Relaxed crystal structures

SrNbWTe5 (P4/nbm), relaxed in r2SCAN:
{"group": "P4/nbm", "origin": 2, "cell": {"a": 6.657, "c": 10.78}, "sites": [["Sr", "2c", 0.75, 0.25, 0], ["Nb", "2b", 0.25, 0.25, 0.5], ["W", "2d", 0.75, 0.25, 0.5], ["Te", "2a", 0.25, 0.25, 0], ["Te", "8m", 0.0225, 0.9775, 0.3419]]}

SrNbWTe5 (P21/m), relaxed in r2SCAN:
{"group": "P2_1/m", "cell": {"a": 6.57, "b": 6.954, "c": 21.266, "beta": 90.11}, "sites": [["Sr", "2e", 1.0033, 0.25, 0.0806], ["Sr", "2e", 0.4951, 0.75, 0.0777], ["Te", "2e", 0.9932, 0.75, 0.072], ["Te", "2e", 0.5031, 0.25, 0.0834], ["Te", "4f", 0.0662, 0.0023, 0.2337], ["Te", "2e", 0.5645, 0.25, 0.2673], ["Te", "2e", 0.5595, 0.75, 0.2614], ["Nb", "2e", -0.038, 0.25, 0.3306], ["Nb", "2e", -0.0439, 0.75, 0.3271], ["W", "4f", 0.3192, 0, 0.3358], ["Te", "4f", 0.7016, -0.0015, 0.4006], ["Te", "2e", 0.2308, 0.25, 0.4304], ["Te", "2e", 0.224, 0.75, 0.429]]}

SrNbWTe5 (Pm), relaxed in r2SCAN:
{"group": "Pm", "cell": {"a": 6.501, "b": 6.883, "c": 22.235, "beta": 97.62}, "sites": [["Sr", "1a", 0.003, 0, 0.0806], ["Sr", "1b", 0.4989, 0.5, 0.0806], ["Te", "1b", 1.0007, 0.5, 0.0811], ["Te", "1a", 0.5043, 0, 0.0819], ["Te", "2c", -0.087, 0.2452, 0.2372], ["Te", "1a", 0.4211, 0, 0.2574], ["Te", "1b", 0.4272, 0.5, 0.2558], ["Nb", "1a", 0.8269, 0, 0.3314], ["Nb", "1b", 0.8397, 0.5, 0.3288], ["Nb", "2c", 0.2321, 0.2555, 0.3337], ["Te", "2c", 0.6432, 0.2528, 0.4079], ["Te", "1a", 0.1573, 0, 0.4261], ["Te", "1b", 0.1543, 0.5, 0.4275], ["Sr", "1b", 0.9297, 0.5, 0.9321], ["Sr", "1a", 0.4372, 0, 0.9331], ["Te", "1a", -0.0659, 0, 0.9287], ["Te", "1b", 0.4285, 0.5, 0.9283], ["Te", "2c", 1.0762, 0.2513, 0.7678], ["Te", "1b", 0.5556, 0.5, 0.7406], ["Te", "1a", 0.5518, 0, 0.7402], ["W", "1b", 0.1346, 0.5, 0.6779], ["W", "1a", 0.1331, 0, 0.6783], ["W", "2c", 0.7741, 0.2505, 0.67], ["Te", "2c", 0.354, 0.2498, 0.6077], ["Te", "1b", 0.8316, 0.5, 0.5802], ["Te", "1a", 0.8316, 0, 0.5804]]}

SrNbWTe5 (P-1), relaxed in r2SCAN:
{"group": "P-1", "cell": {"a": 6.562, "b": 10.361, "c": 9.054, "alpha": 64.04, "beta": 86.85, "gamma": 108.87}, "sites": [["Sr", "2i", 0.8425, 0.8002, 0.4783], ["Nb", "2i", 0.3346, 0.7756, -0.0144], ["W", "2i", 0.8672, 0.5804, 0.0082], ["Te", "2i", 0.2136, 0.143, 0.1857], ["Te", "2i", 0.5821, 0.9079, 0.1862], ["Te", "2i", 0.9903, 0.6674, 0.2375], ["Te", "2i", 0.4366, 0.52, 0.1769], ["Te", "2i", 0.7944, 0.2853, 0.2658]]}

SrNbWTe5 (P21/m), relaxed in r2SCAN:
{"group": "P2_1/m", "cell": {"a": 6.39, "b": 7.135, "c": 21.537, "beta": 93.21}, "sites": [["Sr", "2e", 0.0112, 0.25, 0.0761], ["Sr", "2e", 0.5181, 0.75, 0.0777], ["Te", "2e", 0.018, 0.75, 0.0769], ["Te", "2e", 0.5109, 0.25, 0.077], ["Te", "4f", 0.2881, -0.0005, 0.2425], ["Te", "2e", 0.7848, 0.25, 0.2496], ["Te", "2e", 0.7781, 0.75, 0.2492], ["Nb", "2e", 0.1494, 0.25, 0.3305], ["Nb", "2e", 0.1471, 0.75, 0.3297], ["W", "4f", 0.6157, 0.0026, 0.3302], ["Te", "4f", 0.3209, -0.0006, 0.4176], ["Te", "2e", 0.8134, 0.25, 0.4118], ["Te", "2e", 0.811, 0.75, 0.4106]]}

SrNbWTe5 (P-1), relaxed in r2SCAN:
{"group": "P-1", "cell": {"a": 6.517, "b": 7.11, "c": 10.452, "alpha": 80.82, "beta": 99.28, "gamma": 89.85}, "sites": [["Sr", "2i", 0.7466, 0.7488, 0.0181], ["Te", "2i", 0.7733, 0.2428, 0.0572], ["Te", "2i", 0.3591, 0.9212, 0.2942], ["Te", "2i", 0.3775, 0.4261, 0.2967], ["Te", "2i", 0.8935, 0.1537, 0.3712], ["Te", "2i", 0.8924, 0.6518, 0.3565], ["Nb", "2i", 0.3243, 0.1319, 0.492], ["W", "2i", 0.317, 0.6232, 0.488]]}

SrNbWTe5 (P-1), relaxed in r2SCAN:
{"group": "P-1", "cell": {"a": 6.551, "b": 6.981, "c": 21.226, "alpha": 89.78, "beta": 93.19, "gamma": 89.91}, "sites": [["Sr", "2i", 0.0143, 0.2478, 0.0802], ["Sr", "2i", 0.5107, 0.7488, 0.0783], ["Te", "2i", 1.0101, 0.7488, 0.073], ["Te", "2i", 0.5152, 0.2491, 0.0836], ["Te", "2i", 0.028, 0.0092, 0.234], ["Te", "2i", 0.0412, 0.4971, 0.2344], ["Te", "2i", 0.559, 0.2568, 0.267], ["Te", "2i", 0.5441, 0.7482, 0.2593], ["Nb", "2i", 0.9472, 0.7482, 0.3274], ["W", "2i", 0.9592, 0.2554, 0.3304], ["Nb", "2i", 0.3182, 1.0043, 0.3354], ["W", "2i", 0.311, 0.4971, 0.3363], ["Te", "2i", 0.721, 0.0042, 0.401], ["Te", "2i", 0.7105, 0.4987, 0.3991], ["Te", "2i", 0.2308, 0.252, 0.4314], ["Te", "2i", 0.2358, 0.7482, 0.4301]]}

SrNbWTe5 (P-1), relaxed in r2SCAN:
{"group": "P-1", "cell": {"a": 6.568, "b": 6.996, "c": 52.493, "alpha": 87.98, "beta": 91.65, "gamma": 89.88}, "sites": [["Sr", "1a", 0, 0, 0], ["Sr", "1e", 0.5, 0.5, 0], ["Te", "1c", 0, 0.5, 0], ["Te", "1d", 0.5, 0, 0], ["Te", "2i", 0.0151, 0.9829, 0.0636], ["Te", "2i", 0.5144, 0.4831, 0.064], ["Sr", "2i", 0.0143, 0.483, 0.0632], ["Sr", "2i", 0.5152, 0.9831, 0.0644], ["Sr", "2i", 0.0296, 0.9647, 0.1268], ["Sr", "2i", 0.527, 0.466, 0.128], ["Te", "2i", 0.0272, 0.4662, 0.1253], ["Te", "2i", 0.5307, 0.9658, 0.1299], ["W", "2i", 0.9456, 0.9483, 0.2289], ["W", "2i", 0.2962, 0.189, 0.2313], ["Nb", "2i", 0.9339, 0.4409, 0.2276], ["Nb", "2i", 0.3032, 0.6966, 0.2309], ["Te", "2i", 0.0225, 0.7117, 0.1899], ["Te", "2i", 0.2125, 0.4314, 0.2691], ["Te", "2i", 0.0358, 0.1983, 0.19], ["Te", "2i", 0.2078, 0.935, 0.2697], ["Te", "2i", 0.5504, 0.9553, 0.2036], ["Te", "2i", 0.6907, 0.1849, 0.2565], ["Te", "2i", 0.5363, 0.4476, 0.2003], ["Te", "2i", 0.701, 0.6902, 0.2572], ["W", "2i", 0.6302, 0.1637, 0.3631], ["W", "2i", 0.9837, 0.4054, 0.3663], ["Nb", "2i", 0.6233, 0.656, 0.3634], ["Nb", "2i", 0.9908, 0.913, 0.3661], ["Te", "2i", 0.7113, 0.9222, 0.3249], ["Te", "2i", 0.9031, 0.6468, 0.4045], ["Te", "2i", 0.7232, 0.4179, 0.325], ["Te", "2i", 0.8908, 0.1511, 0.4044], ["Te", "2i", 0.2357, 0.1703, 0.3379], ["Te", "2i", 0.3784, 0.3987, 0.3916], ["Te", "2i", 0.2252, 0.6624, 0.3371], ["Te", "2i", 0.389, 0.9066, 0.3924], ["W", "2i", 0.3233, 0.3792, 0.4984], ["Nb", "2i", 0.3164, 0.8714, 0.4986], ["Te", "2i", 0.404, 0.1378, 0.4602], ["Te", "2i", 0.4163, 0.6334, 0.4603], ["Te", "2i", 0.9287, 0.3858, 0.4732], ["Te", "2i", 0.9181, 0.8779, 0.4724]]}

NbWTe4 (P-1), relaxed in r2SCAN:
{"group": "P-1", "cell": {"a": 6.534, "b": 7.125, "c": 7.604, "alpha": 76.36, "beta": 108.46, "gamma": 89.76}, "sites": [["W", "2i", 0.8188, 0.8823, 0.9867], ["Nb", "2i", 0.8125, 0.3728, 0.9881], ["Te", "2i", 0.803, 0.7019, 0.7035], ["Te", "2i", 0.8149, 0.1972, 0.7029], ["Te", "2i", 0.3593, 0.9289, 0.8011], ["Te", "2i", 0.3467, 0.422, 0.7954]]}

SrNbWTe5 (P1), relaxed in r2SCAN:
{"group": "P1", "cell": {"a": 6.473, "b": 7.077, "c": 53.883, "alpha": 89.98, "beta": 88.55, "gamma": 89.97}, "sites": [["Sr", "1a", 0, 0, 0], ["Sr", "1a", 0.5, 0.5001, 0.0003], ["Te", "1a", 0.0001, 0.5, -0.0002], ["Te", "1a", 0.4998, 0.0001, 0.0011], ["Te", "1a", 0.9873, -0.0004, 0.0624], ["Te", "1a", 0.4863, 0.5001, 0.0629], ["Sr", "1a", 0.9867, 0.4997, 0.0613], ["Sr", "1a", 0.4871, 0.0001, 0.0631], ["Sr", "1a", 0.9739, -0.0025, 0.1237], ["Sr", "1a", 0.4706, 0.4995, 0.1252], ["Te", "1a", 0.9721, 0.4989, 0.1217], ["Te", "1a", 0.4734, 0.0005, 0.1281], ["Te", "1a", 0.0123, 0.0003, 0.9383], ["Te", "1a", 0.5134, 0.5002, 0.9384], ["Sr", "1a", 0.0136, 0.5003, 0.9376], ["Sr", "1a", 0.5124, 0.0002, 0.9382], ["Sr", "1a", 0.0235, 0.0004, 0.8764], ["Sr", "1a", 0.5273, 0.5004, 0.8765], ["Te", "1a", 0.0277, 0.5004, 0.876], ["Te", "1a", 0.5229, 0.0004, 0.8767], ["W", "1a", 0.8448, 0.0052, 0.2216], ["W", "1a", 0.1941, 0.2465, 0.2242], ["Nb", "1a", 0.833, 0.4972, 0.2204], ["Nb", "1a", 0.2004, 0.7535, 0.2239], ["Te", "1a", 0.937, 0.7583, 0.1839], ["Te", "1a", 0.9499, 0.2453, 0.184], ["Te", "1a", 0.0965, 0.4981, 0.261], ["Te", "1a", 0.0903, 0.003, 0.2616], ["Te", "1a", 0.4591, 0.0053, 0.1977], ["Te", "1a", 0.4469, 0.4971, 0.1941], ["Te", "1a", 0.5796, 0.2488, 0.2493], ["Te", "1a", 0.5892, 0.7547, 0.2498], ["W", "1a", 0.5226, 0.2518, 0.3559], ["W", "1a", 0.5225, 0.7515, 0.3559], ["W", "1a", 0.8761, 0.0018, 0.3595], ["W", "1a", 0.8762, 0.5016, 0.3595], ["Te", "1a", 0.6264, 0.0017, 0.3196], ["Te", "1a", 0.6264, 0.5017, 0.3196], ["Te", "1a", 0.7722, 0.2516, 0.3958], ["Te", "1a", 0.772, 0.7516, 0.3958], ["Te", "1a", 0.1315, 0.2517, 0.3314], ["Te", "1a", 0.1312, 0.7516, 0.3313], ["Te", "1a", 0.2673, 0.0016, 0.3843], ["Te", "1a", 0.2673, 0.5016, 0.3843], ["W", "1a", 0.2322, 0.0011, 0.4942], ["W", "1a", 0.2322, 0.5011, 0.4942], ["W", "1a", 0.5871, 0.2511, 0.4978], ["W", "1a", 0.5871, 0.7511, 0.4978], ["Te", "1a", 0.3362, 0.2512, 0.4579], ["Te", "1a", 0.3362, 0.7511, 0.4579], ["Te", "1a", 0.4825, 0.0011, 0.534], ["Te", "1a", 0.4826, 0.5011, 0.534], ["Te", "1a", 0.8421, 0.0012, 0.4694], ["Te", "1a", 0.8421, 0.5012, 0.4694], ["Te", "1a", 0.9774, 0.2511, 0.5229], ["Te", "1a", 0.9774, 0.7511, 0.5229], ["Te", "1a", 0.6412, 0.2507, 0.6011], ["Te", "1a", 0.6412, 0.7507, 0.6011], ["Te", "1a", 0.1399, 0.0007, 0.6011], ["Te", "1a", 0.1399, 0.5007, 0.6011], ["Nb", "1a", 0.962, 0.2507, 0.6357], ["Nb", "1a", 0.962, 0.7507, 0.6357], ["Nb", "1a", 0.4613, 0.0007, 0.6356], ["Nb", "1a", 0.4613, 0.5007, 0.6356], ["Te", "1a", 0.626, 0.2506, 0.6699], ["Te", "1a", 0.626, 0.7505, 0.6699], ["Te", "1a", 0.1265, 0.0006, 0.67], ["Te", "1a", 0.1266, 0.5006, 0.67], ["Te", "1a", 0.296, 0.2495, 0.7393], ["Te", "1a", 0.296, 0.751, 0.7393], ["Te", "1a", 0.7964, 0.0003, 0.7393], ["Te", "1a", 0.7955, 0.5003, 0.7392], ["Nb", "1a", 0.9609, 0.2504, 0.7736], ["Nb", "1a", 0.9609, 0.7499, 0.7736], ["Nb", "1a", 0.4618, 0.0001, 0.7738], ["Nb", "1a", 0.4589, 0.5001, 0.7734], ["Te", "1a", 0.2818, 0.2494, 0.8082], ["Te", "1a", 0.2818, 0.7508, 0.8082], ["Te", "1a", 0.7846, 0.0001, 0.8082], ["Te", "1a", 0.7789, 0.5001, 0.8079]]}
